Relaxed point defects in HgS (P3221)

Each is one defect in a periodic cell, named by the atoms that it adds and removes. Nearby atoms may have rearranged, and its site needn't be the most stable one. Unless it was free, the lattice is the bulk crystal's, which may come from another functional.

One interstitial K atom (Hg27KS27, charge +1), relaxed in r2SCAN+rVV10:
55
Lattice="6.2414 -3.6035 -9.5335 0 7.207 -9.5335 6.2414 3.6035 9.5335" pbc="T T T"
Hg 5.727 4.606 -15.901
S 3.18 5.446 -14.124
Hg 7.363 3.655 -12.674
S 7.247 1.832 -11.126
S 9.367 5.399 -11.119
S 5.225 5.43 -11.012
Hg 7.599 -0.999 -9.623
Hg 11.808 6.15 -9.555
Hg 5.629 2.52 -9.493
Hg 9.664 2.574 -9.55
Hg 3.169 5.562 -9.542
Hg 7.817 6.108 -9.44
S 2.054 7.261 -8.041
S 6.23 0.029 -7.948
S 4.158 3.57 -7.893
S 8.272 3.612 -7.897
S 10.428 7.234 -7.92
S 6.485 6.964 -7.649
Hg 7.731 1.003 -6.361
Hg 1.385 4.662 -6.372
Hg 3.585 1.052 -6.251
Hg 5.637 4.638 -6.282
Hg 9.768 4.611 -6.313
Hg 3.498 8.171 -6.331
Hg 7.892 8.215 -6.214
S 3.056 5.503 -4.875
S 7.276 -1.77 -4.738
S 5.216 1.813 -4.662
S 9.315 1.781 -4.739
S 11.397 5.394 -4.734
S 7.267 5.361 -4.641
Hg 3.176 3.721 -3.298
Hg 5.381 7.231 -3.275
Hg 5.312 -0.057 -3.16
Hg 9.489 -0.012 -3.161
Hg 7.488 3.5 -3.195
Hg 11.581 3.56 -3.195
Hg 9.582 7.154 -3.135
S 2.77 1.867 -1.875
S 5.013 5.454 -1.685
S 11.424 1.767 -1.61
S 7.198 8.992 -1.635
S 9.392 5.406 -1.494
S 7.34 1.919 -1.41
K 4.72 0.998 0.031
Hg 9.846 2.49 0.044
Hg 6.197 3.613 -0.022
Hg 7.78 6.293 0.016
S 4.187 3.741 1.423
S 6.195 7.263 1.505
S 8.417 3.518 1.693
Hg 5.518 4.65 3.189
S 5.156 1.842 4.707
S 7.178 5.411 4.698
Hg 7.417 3.6 6.285

One interstitial K atom (Hg27KS27, charge -1), relaxed in r2SCAN+rVV10:
55
Lattice="6.2414 -3.6035 -9.5335 0 7.207 -9.5335 6.2414 3.6035 9.5335" pbc="T T T"
Hg 5.842 4.57 -16.037
S 5.185 1.837 -14.27
S 3.224 5.454 -14.021
Hg 3.412 3.58 -12.538
Hg 7.266 3.746 -12.545
S 7.214 1.808 -11.114
S 9.31 5.411 -11.11
S 5.411 5.445 -10.988
Hg 11.712 6.123 -9.659
Hg 7.604 -1.129 -9.647
Hg 9.626 2.527 -9.607
Hg 3.035 5.23 -9.572
Hg 5.658 2.431 -9.377
Hg 7.686 6.07 -9.423
S 1.938 7.392 -8.053
S 6.254 -0.016 -7.957
S 8.305 3.62 -7.907
S 10.405 7.199 -7.941
S 4.322 3.381 -7.622
S 6.477 6.977 -7.541
Hg 1.415 4.778 -6.557
Hg 7.723 1.03 -6.362
Hg 9.794 4.646 -6.314
Hg 3.34 8.338 -6.348
Hg 3.703 1.02 -6.235
Hg 5.772 4.606 -6.149
Hg 7.965 8.192 -6.138
S 3.048 5.521 -4.963
S 7.266 -1.773 -4.741
S 9.325 1.819 -4.74
S 5.314 1.802 -4.615
S 7.393 5.399 -4.538
Hg 3.111 3.717 -3.394
Hg 5.247 7.294 -3.292
Hg 9.53 -0.027 -3.197
Hg 11.617 3.589 -3.212
Hg 5.55 -0.057 -3.129
Hg 7.554 3.509 -3.108
S 2.78 1.84 -1.963
S 6.939 9.013 -1.886
S 4.891 5.411 -1.829
S 11.404 1.791 -1.618
S 9.46 5.354 -1.428
S 7.324 1.908 -1.341
Hg 6.296 3.785 0.003
Hg 7.806 6.347 0.002
K 4.657 0.916 0.056
Hg 9.818 2.437 0.084
S 4.162 3.74 1.381
S 6.13 7.296 1.435
S 8.461 3.406 1.842
Hg 5.481 4.721 3.124
S 7.155 5.509 4.617
S 5.064 1.903 4.66
Hg 7.339 3.658 6.168

One interstitial K atom (Hg27KS27, charge -3), relaxed in r2SCAN+rVV10:
55
Lattice="6.2414 -3.6035 -9.5335 0 7.207 -9.5335 6.2414 3.6035 9.5335" pbc="T T T"
Hg 5.815 4.618 -16.053
S 5.198 1.86 -14.271
S 3.218 5.428 -14.027
Hg 3.443 3.584 -12.526
Hg 7.305 3.747 -12.537
S 7.236 1.789 -11.105
S 9.344 5.366 -11.121
S 5.461 5.379 -11.001
Hg 7.522 -1.157 -9.66
Hg 11.716 6.117 -9.668
Hg 9.666 2.435 -9.625
Hg 3.046 5.288 -9.537
Hg 5.644 2.415 -9.382
Hg 7.679 5.972 -9.405
S 10.381 7.205 -7.961
S 1.865 7.432 -8.028
S 6.191 -0.007 -7.943
S 8.33 3.604 -7.932
S 4.359 3.36 -7.575
S 6.45 6.915 -7.524
Hg 7.885 0.978 -6.497
Hg 1.37 4.802 -6.536
Hg 9.819 4.637 -6.33
Hg 3.859 0.921 -6.159
Hg 5.851 4.535 -6.104
Hg 7.907 8.218 -6.146
S 3.025 5.51 -4.965
S 9.349 1.849 -4.751
S 7.265 -1.748 -4.738
S 5.313 1.854 -4.478
S 7.43 5.343 -4.467
Hg 3.147 3.695 -3.386
Hg 5.081 7.386 -3.372
Hg 11.594 3.604 -3.204
Hg 5.597 -0.061 -3.079
Hg 9.403 0.087 -3.072
Hg 7.583 3.44 -3.022
S 2.735 1.804 -1.965
S 4.882 5.476 -1.944
S 6.915 9.021 -1.932
S 11.386 1.804 -1.605
S 7.549 1.581 -1.496
S 9.551 5.364 -1.422
Hg 6.426 3.916 -0.024
Hg 7.833 6.41 0.019
K 4.75 1.075 0.05
Hg 9.706 2.386 0.092
S 3.834 3.767 1.493
S 6.066 7.373 1.456
S 8.526 3.42 1.949
Hg 5.419 4.711 3.04
Hg 3.318 1.222 3.135
S 5.105 1.958 4.542
S 7.108 5.507 4.547
Hg 7.262 3.688 6.134

One interstitial K atom (Hg27KS27, charge -2, atomic moments summing to 0.7 μB), relaxed in r2SCAN+rVV10:
55
Lattice="6.2414 -3.6035 -9.5335 0 7.207 -9.5335 6.2414 3.6035 9.5335" pbc="T T T"
Hg 5.765 4.599 -15.993
S 3.218 5.424 -14.077
Hg 3.444 3.585 -12.569
Hg 7.349 3.677 -12.602
S 7.226 1.792 -11.104
S 9.316 5.376 -11.115
S 5.334 5.422 -10.962
Hg 7.53 -1.128 -9.666
Hg 11.73 6.114 -9.656
Hg 9.663 2.455 -9.593
Hg 3.112 5.426 -9.503
Hg 5.628 2.438 -9.401
Hg 7.694 5.998 -9.4
S 1.981 7.354 -8.071
S 10.394 7.199 -7.953
S 6.203 -0.025 -7.947
S 8.295 3.602 -7.926
S 4.276 3.455 -7.677
S 6.42 6.928 -7.556
Hg 7.881 0.969 -6.494
Hg 1.347 4.77 -6.46
Hg 3.397 8.361 -6.399
Hg 9.747 4.626 -6.29
Hg 3.83 0.909 -6.16
Hg 7.881 8.224 -6.177
Hg 5.767 4.578 -6.139
S 3.015 5.515 -4.919
S 9.346 1.844 -4.757
S 7.263 -1.782 -4.739
S 11.415 5.426 -4.735
S 5.312 1.857 -4.534
S 7.384 5.345 -4.504
Hg 3.164 3.693 -3.351
Hg 5.125 7.355 -3.349
Hg 11.608 3.544 -3.232
Hg 5.558 -0.059 -3.099
Hg 9.391 0.086 -3.079
Hg 7.549 3.448 -3.051
S 2.733 1.797 -1.953
S 4.889 5.478 -1.898
S 7.049 9.014 -1.825
S 11.395 1.774 -1.606
S 7.525 1.599 -1.523
S 9.513 5.414 -1.417
K 4.815 1.171 0.008
Hg 6.434 3.936 -0.005
Hg 7.836 6.418 0.022
Hg 9.726 2.401 0.067
S 3.851 3.75 1.506
S 6.117 7.366 1.452
S 8.53 3.427 1.91
Hg 5.422 4.69 3.06
S 5.121 1.95 4.607
S 7.114 5.471 4.569
Hg 7.331 3.645 6.152

One interstitial K atom (Hg27KS27, atomic moments summing to 0.6 μB), loosely relaxed in r2SCAN+rVV10:
55
Lattice="6.2414 -3.6035 -9.5335 0 7.207 -9.5335 6.2414 3.6035 9.5335" pbc="T T T"
Hg 5.728 4.6 -15.925
S 3.205 5.445 -14.115
Hg 7.362 3.655 -12.653
S 7.231 1.817 -11.121
S 9.335 5.401 -11.112
S 5.256 5.439 -10.978
Hg 7.598 -1.049 -9.625
Hg 9.656 2.528 -9.565
Hg 11.791 6.133 -9.589
Hg 5.624 2.496 -9.461
Hg 3.146 5.496 -9.53
Hg 7.759 6.086 -9.43
S 2.052 7.293 -8.075
S 6.232 0.005 -7.949
S 8.28 3.606 -7.906
S 10.421 7.212 -7.929
S 4.2 3.553 -7.822
S 6.459 6.968 -7.614
Hg 7.762 0.999 -6.389
Hg 1.374 4.701 -6.397
Hg 3.472 8.255 -6.371
Hg 9.763 4.62 -6.313
Hg 3.66 0.997 -6.206
Hg 5.685 4.628 -6.222
Hg 7.898 8.217 -6.2
S 3.046 5.517 -4.892
S 7.267 -1.786 -4.741
S 9.318 1.797 -4.74
S 11.404 5.399 -4.736
S 5.262 1.826 -4.631
S 7.319 5.358 -4.586
Hg 3.168 3.722 -3.317
Hg 5.297 7.26 -3.306
Hg 11.595 3.554 -3.203
Hg 5.413 -0.046 -3.129
Hg 9.461 0.012 -3.141
Hg 7.506 3.49 -3.125
Hg 9.63 7.17 -3.107
S 2.755 1.851 -1.913
S 4.957 5.452 -1.765
S 7.168 9.012 -1.697
S 11.411 1.763 -1.615
S 9.428 5.421 -1.459
S 7.342 1.817 -1.425
K 4.731 1.037 0.014
Hg 9.816 2.462 0.045
Hg 6.295 3.74 0
Hg 7.774 6.301 0.015
S 4.099 3.702 1.429
S 6.179 7.304 1.476
S 8.467 3.473 1.772
Hg 5.472 4.658 3.139
S 7.15 5.433 4.638
S 5.132 1.884 4.691
Hg 7.393 3.619 6.227
